Relaxed point defects in NbTe4 (P4/ncc)

Each is one defect in a periodic cell, named by the atoms that it adds and removes. Nearby atoms may have rearranged, and its site needn't be the most stable one. Unless it was free, the lattice is the bulk crystal's, which may come from another functional.

One interstitial H atom (HNb12Te48), relaxed in r2SCAN+rVV10 with the lattice free:
61
Lattice="9.2745 -0.008 -0.0019 -0.008 9.3111 0.0022 -0.0043 0.0046 20.7402" pbc="T T T"
Te 7.833 4.725 0.102
Te 4.751 6.098 0.079
Te 9.192 7.835 0.092
Te 6.089 9.171 0.062
Nb 2.323 2.309 1.439
Nb 6.964 6.963 1.761
Te 4.328 1.405 3.45
Te 6.176 4.699 3.426
Te 9.223 6.169 3.427
Te 4.7 7.757 3.421
Te 7.742 9.226 3.423
Te 1.423 0.309 3.453
Te 0.326 3.214 3.459
Te 3.229 4.309 3.456
Nb 6.96 6.962 4.907
Nb 2.33 2.308 5.476
Te 7.867 4.96 6.927
Te 4.962 6.058 6.929
Te 8.96 7.864 6.928
Te 6.055 8.963 6.929
Te 3.116 0.044 6.958
Te 0.068 1.517 6.96
Te 4.59 3.1 6.959
Te 1.542 4.572 6.959
Nb 2.33 2.308 8.619
Nb 6.961 6.961 8.944
Te 1.466 0.09 10.304
Te 4.546 1.438 10.307
Te 0.111 3.179 10.298
Te 3.192 4.527 10.302
Te 6.099 4.742 10.434
Te 9.179 6.091 10.432
Te 4.748 7.831 10.442
Te 7.825 9.178 10.439
Nb 2.326 2.31 11.795
Nb 6.966 6.958 12.131
Te 3.223 0.312 13.823
Te 0.319 1.412 13.806
Te 4.319 3.206 13.821
Te 1.413 4.324 13.796
Te 7.755 4.676 13.761
Te 4.708 6.164 13.785
Te 9.237 7.755 13.774
Te 6.171 9.211 13.801
Nb 6.992 6.929 15.248
Nb 2.291 2.351 15.828
Te 1.516 0.081 17.32
Te 4.481 1.478 17.334
Te 0.025 3.127 17.328
Te 3.042 4.613 17.323
Te 5.999 4.967 17.304
Te 8.969 6.056 17.303
Te 5.063 7.709 17.295
Te 7.829 8.94 17.3
H 5.688 2.742 17.353
Nb 2.293 2.344 18.986
Nb 6.987 6.94 19.347
Te 3.175 0.101 20.671
Te 0.096 1.449 20.691
Te 4.524 3.181 20.675
Te 1.451 4.543 20.702
